Relaxed crystal structures

Fe3CrO6 (C2/m), relaxed in r2SCAN+U:
{"group": "C2/m", "cell": {"a": 14.968, "b": 3.056, "c": 11.821, "beta": 125.98}, "sites": [["Fe", "4i", 0.0932, 0, 0.6954], ["Fe", "4i", 0.0905, 0, 0.1904], ["Cr", "4i", 0.3399, 0, 0.0016], ["Fe", "4i", 0.3421, 0, 0.5019], ["O", "4i", 0.1645, 0, 0.1065], ["O", "4i", 0.1633, 0, 0.6092], ["O", "4i", 0.4976, 0, 0.3691], ["O", "4i", 0.5007, 0, 0.8728], ["O", "4i", 0.8275, 0, 0.6114], ["O", "4i", 0.8253, 0, 0.1053]]}
